Relaxed structures: Fm-3m NiSi2(111) on Cmcm Zr3AlN(001)

6 cells of NiSi2(111) on 4 of Zr3AlN(001), with [1-21] along [100]; the film is strained by +2.1% and +1.1% in the plane and −0.9% along its normal. The learned potential PET-MAD placed the film on the substrate, for up to three pairs of terminations. DFT then relaxed up to 6 Å on each side of the interface, with the rest of the substrate held and the rest of the film rigid, and the same atoms of each slab alone.

The interface (12 Al, 12 N, 24 Ni, 48 Si and 36 Zr atoms), relaxed in r2SCAN+rVV10:
132
Lattice="-6.7223 0 0 0 -11.5269 0 0 0 38.4" pbc="T T F"
Zr -3.362 -7.25 7.213
Zr -0.001 -7.25 7.213
Zr -5.043 -1.487 7.213
Zr -1.681 -1.487 7.213
N -5.047 -5.873 7.445
N -1.686 -5.873 7.445
N -3.367 -0.11 7.445
N -0.006 -0.11 7.445
Zr -5.045 -10.139 7.897
Zr -1.683 -10.139 7.897
Zr -3.364 -4.376 7.897
Zr -0.003 -4.376 7.897
Al -6.721 -8.652 9.716
Al -3.359 -8.652 9.716
Al -5.04 -2.889 9.716
Al -1.679 -2.889 9.716
Zr -5.041 -6.316 9.772
Zr -1.68 -6.316 9.772
Zr -6.721 -0.553 9.772
Zr -3.36 -0.553 9.772
Zr -5.043 -10.065 11.602
Zr -1.682 -10.065 11.602
Zr -3.362 -4.301 11.602
Zr -0.001 -4.301 11.602
N -5.042 -5.763 11.988
N -1.681 -5.763 11.988
N -3.361 0 11.988
N 0 0 11.988
Zr -3.361 -7.226 12.37
Zr 0 -7.226 12.37
Zr -5.042 -1.463 12.37
Zr -1.681 -1.463 12.37
Zr -0.028 -11.051 14.236
Zr -3.344 -11.027 14.228
Al -5.036 -8.681 14.176
Al -1.664 -8.705 14.235
Zr -5.048 -5.213 14.21
Zr -1.659 -5.235 14.216
Al -3.358 -2.876 14.236
Al -0.015 -2.886 14.271
Zr -3.34 -7.233 16.046
Zr -6.669 -7.223 16.088
Zr -5.037 -1.471 16.166
Zr -1.739 -1.445 16.206
N -1.637 -5.781 16.447
N -5.029 -5.749 16.408
N -3.372 -11.516 16.531
N -0.041 -0.02 16.492
Zr -5.054 -10.085 16.642
Zr -3.335 -4.318 16.721
Zr -1.664 -9.988 16.933
Zr -0.002 -4.234 16.961
Al -3.654 -8.589 18.624
Zr -1.553 -6.589 18.6
Zr -4.932 -6.066 18.648
Al -6.28 -8.838 18.724
Zr -0.164 -0.636 18.689
Al -2.015 -3.092 18.806
Al -4.816 -2.792 18.802
Zr -3.565 -0.051 18.904
Si -1.738 -9.496 19.805
Si -6.638 -4.305 19.82
Si -2.877 -5.462 20.623
Si -6.222 -7.245 20.713
Si -5.901 -11.046 20.757
Si -2.575 -1.648 20.751
Ni -1.499 -11.223 21.317
Ni -1.601 -3.601 21.313
Ni -4.838 -1.51 21.25
Ni -4.986 -9.116 21.353
Ni -1.644 -7.335 21.448
Ni -5.055 -5.369 21.371
Si -3.73 -11.045 22.006
Si -3.879 -3.485 22.007
Si -0.342 -1.663 21.995
Si -0.474 -9.235 22.079
Si -3.845 -7.289 22.096
Si -0.519 -5.421 22.148
Si -1.522 -11.176 23.601
Si -4.883 -9.194 23.628
Si -4.934 -5.369 23.631
Si -1.539 -3.489 23.613
Si -4.881 -1.534 23.554
Si -1.59 -7.337 23.687
Ni -3.772 -11.139 24.369
Ni -0.404 -9.256 24.402
Ni -3.809 -7.28 24.447
Ni -0.437 -5.404 24.442
Ni -3.768 -3.451 24.378
Ni -0.399 -1.564 24.37
Si -5.996 -11.174 25.13
Si -2.656 -9.228 25.137
Si -6.006 -3.469 25.132
Si -2.638 -1.536 25.124
Si -6.029 -7.32 25.153
Si -2.668 -5.369 25.151
Si -3.749 -11.146 26.727
Si -0.387 -9.225 26.727
Si -3.749 -7.304 26.727
Si -0.387 -5.383 26.727
Si -3.749 -3.462 26.727
Si -0.387 -1.54 26.727
Ni -5.983 -11.145 27.452
Ni -2.622 -9.224 27.452
Ni -5.983 -7.303 27.452
Ni -2.622 -5.382 27.452
Ni -5.983 -3.461 27.452
Ni -2.622 -1.54 27.452
Si -1.496 -11.144 28.222
Si -4.857 -9.223 28.222
Si -1.496 -7.302 28.222
Si -4.857 -5.381 28.222
Si -1.496 -3.459 28.222
Si -4.857 -1.538 28.222
Si -5.989 -11.147 29.814
Si -2.628 -9.226 29.814
Si -5.989 -7.305 29.814
Si -2.628 -5.384 29.814
Si -5.989 -3.463 29.814
Si -2.628 -1.542 29.814
Ni -1.502 -11.148 30.505
Ni -4.863 -9.227 30.505
Ni -1.502 -7.306 30.505
Ni -4.863 -5.384 30.505
Ni -1.502 -3.463 30.505
Ni -4.863 -1.542 30.505
Si -3.737 -11.145 31.245
Si -0.376 -9.224 31.245
Si -3.737 -7.303 31.245
Si -0.376 -5.382 31.245
Si -3.737 -3.461 31.245
Si -0.376 -1.539 31.245

The strained slab of Fm-3m NiSi2(111) alone (24 Ni and 48 Si atoms), relaxed in r2SCAN+rVV10:
72
Lattice="-6.7223 0 0 0 -11.5269 0 0 0 24" pbc="T T F"
Si -6.049 -11.166 6.729
Si -2.687 -9.245 6.729
Si -6.049 -7.324 6.729
Si -2.688 -5.403 6.729
Si -6.049 -3.482 6.729
Si -2.688 -1.56 6.729
Ni -1.571 -11.166 7.425
Ni -4.932 -9.245 7.425
Ni -1.571 -7.324 7.425
Ni -4.932 -5.403 7.425
Ni -1.571 -3.482 7.425
Ni -4.932 -1.56 7.425
Si -3.809 -11.166 8.1
Si -0.448 -9.245 8.1
Si -3.809 -7.324 8.1
Si -0.448 -5.403 8.1
Si -3.809 -3.482 8.1
Si -0.448 -1.561 8.1
Si -1.56 -11.167 9.706
Si -4.921 -9.246 9.706
Si -1.56 -7.325 9.706
Si -4.921 -5.404 9.706
Si -1.56 -3.482 9.706
Si -4.921 -1.561 9.706
Ni -3.795 -11.167 10.457
Ni -0.434 -9.246 10.457
Ni -3.795 -7.325 10.457
Ni -0.434 -5.404 10.457
Ni -3.795 -3.483 10.457
Ni -0.434 -1.562 10.457
Si -6.029 -11.167 11.21
Si -2.668 -9.246 11.21
Si -6.029 -7.325 11.21
Si -2.668 -5.404 11.21
Si -6.029 -3.483 11.21
Si -2.668 -1.562 11.21
Si -3.771 -11.168 12.793
Si -0.41 -9.247 12.793
Si -3.771 -7.326 12.793
Si -0.41 -5.405 12.793
Si -3.771 -3.484 12.793
Si -0.41 -1.562 12.793
Ni -6.006 -11.168 13.518
Ni -2.644 -9.246 13.518
Ni -6.006 -7.325 13.518
Ni -2.644 -5.404 13.518
Ni -6.006 -3.483 13.518
Ni -2.644 -1.562 13.518
Si -1.519 -11.166 14.288
Si -4.88 -9.245 14.288
Si -1.519 -7.324 14.288
Si -4.88 -5.403 14.288
Si -1.519 -3.482 14.288
Si -4.88 -1.561 14.288
Si -6.012 -11.169 15.88
Si -2.651 -9.248 15.88
Si -6.012 -7.327 15.88
Si -2.651 -5.406 15.88
Si -6.012 -3.485 15.88
Si -2.651 -1.564 15.88
Ni -1.525 -11.17 16.571
Ni -4.886 -9.249 16.571
Ni -1.525 -7.328 16.571
Ni -4.886 -5.407 16.571
Ni -1.525 -3.485 16.571
Ni -4.886 -1.564 16.571
Si -3.759 -11.167 17.311
Si -0.398 -9.246 17.311
Si -3.759 -7.325 17.311
Si -0.398 -5.404 17.311
Si -3.759 -3.483 17.311
Si -0.398 -1.562 17.311

The interface (12 Al, 12 N, 24 Ni, 48 Si and 36 Zr atoms), relaxed in r2SCAN+rVV10:
132
Lattice="-6.7223 0 0 0 -11.5269 0 0 0 38.4" pbc="T T F"
Al -3.362 -8.665 7.049
Al 0 -8.665 7.049
Al -5.042 -2.901 7.049
Al -1.681 -2.901 7.049
Zr -5.045 -6.263 7.261
Zr -1.684 -6.263 7.261
Zr -3.365 -0.499 7.261
Zr -0.004 -0.499 7.261
Zr -5.044 -10.049 8.992
Zr -1.683 -10.049 8.992
Zr -3.364 -4.286 8.992
Zr -0.002 -4.286 8.992
N -5.045 -5.781 9.396
N -1.683 -5.781 9.396
N -3.364 -0.018 9.396
N -0.003 -0.018 9.396
Zr -3.363 -7.239 9.754
Zr -0.002 -7.239 9.754
Zr -5.044 -1.475 9.754
Zr -1.683 -1.475 9.754
Zr -3.361 -10.998 11.604
Zr 0 -10.998 11.604
Al -5.042 -8.679 11.623
Al -1.681 -8.679 11.623
Zr -5.042 -5.234 11.604
Zr -1.681 -5.234 11.604
Al -3.361 -2.915 11.623
Al 0 -2.915 11.623
Zr -3.361 -7.226 13.464
Zr 0 -7.226 13.464
Zr -5.042 -1.463 13.464
Zr -1.681 -1.463 13.464
N -5.042 -5.763 13.846
N -1.681 -5.763 13.846
N -3.361 0 13.846
N 0 0 13.846
Zr -1.681 -10.067 14.239
Zr -6.721 -4.308 14.221
Zr -5.03 -10.055 14.265
Zr -3.361 -4.29 14.279
Al -3.33 -8.643 16.147
Zr -5.125 -6.298 16.078
Zr -1.639 -6.287 16.077
Zr -3.306 -0.585 16.062
Zr -6.707 -0.482 16.061
Al -0.025 -8.652 16.196
Al -5.105 -2.89 16.155
Al -1.596 -2.888 16.156
Zr -4.979 -10.129 18.014
Zr -3.351 -4.278 18.023
Zr -1.637 -10.079 18.237
N -4.993 -5.751 18.163
N -1.798 -5.789 18.174
N -6.651 -0.015 18.222
N -3.326 -0.049 18.167
Zr -0.017 -4.372 18.259
Zr -3.529 -7.211 18.632
Zr -4.911 -1.46 18.661
Zr -1.508 -1.417 18.753
Zr -0.261 -7.2 19.081
Si -5.801 -9.271 20.522
Si -2.551 -3.365 20.587
Si -2.501 -11.134 20.745
Si -5.934 -5.358 20.786
Si -6.154 -1.615 20.87
Si -2.456 -7.318 20.973
Ni -4.807 -11.181 21.408
Ni -1.339 -9.22 21.444
Ni -4.787 -7.309 21.418
Ni -4.827 -3.465 21.384
Ni -1.426 -5.362 21.573
Ni -1.536 -1.534 21.623
Si -3.67 -9.259 22.139
Si -3.677 -5.344 22.127
Si -0.307 -11.138 22.198
Si -0.245 -7.308 22.202
Si -0.346 -3.464 22.239
Si -3.738 -1.56 22.161
Si -4.795 -11.157 23.722
Si -4.765 -7.316 23.731
Si -4.794 -3.467 23.721
Si -1.393 -9.238 23.753
Si -1.419 -5.378 23.824
Si -1.446 -1.539 23.854
Ni -0.288 -11.142 24.54
Ni -3.638 -9.24 24.491
Ni -0.282 -7.311 24.522
Ni -3.668 -5.381 24.503
Ni -3.698 -1.551 24.528
Ni -0.282 -3.463 24.551
Si -2.538 -11.156 25.266
Si -5.871 -9.23 25.268
Si -2.527 -7.312 25.256
Si -5.88 -5.388 25.272
Si -2.544 -3.461 25.269
Si -5.899 -1.537 25.283
Si -0.263 -11.15 26.855
Si -3.624 -9.229 26.855
Si -0.263 -7.308 26.855
Si -3.624 -5.387 26.855
Si -0.263 -3.465 26.855
Si -3.624 -1.544 26.855
Ni -2.497 -11.149 27.58
Ni -5.858 -9.228 27.58
Ni -2.497 -7.307 27.58
Ni -5.858 -5.386 27.58
Ni -2.497 -3.465 27.58
Ni -5.858 -1.544 27.58
Si -4.732 -11.148 28.349
Si -1.371 -9.227 28.349
Si -4.732 -7.306 28.349
Si -1.371 -5.384 28.349
Si -4.732 -3.463 28.349
Si -1.371 -1.542 28.349
Si -2.503 -11.151 29.942
Si -5.864 -9.23 29.942
Si -2.503 -7.309 29.942
Si -5.864 -5.388 29.942
Si -2.503 -3.467 29.942
Si -5.864 -1.545 29.942
Ni -4.738 -11.152 30.633
Ni -1.377 -9.23 30.633
Ni -4.738 -7.309 30.633
Ni -1.377 -5.388 30.633
Ni -4.738 -3.467 30.633
Ni -1.377 -1.546 30.633
Si -0.251 -11.149 31.373
Si -3.612 -9.228 31.373
Si -0.251 -7.307 31.373
Si -3.612 -5.386 31.373
Si -0.251 -3.464 31.373
Si -3.612 -1.543 31.373
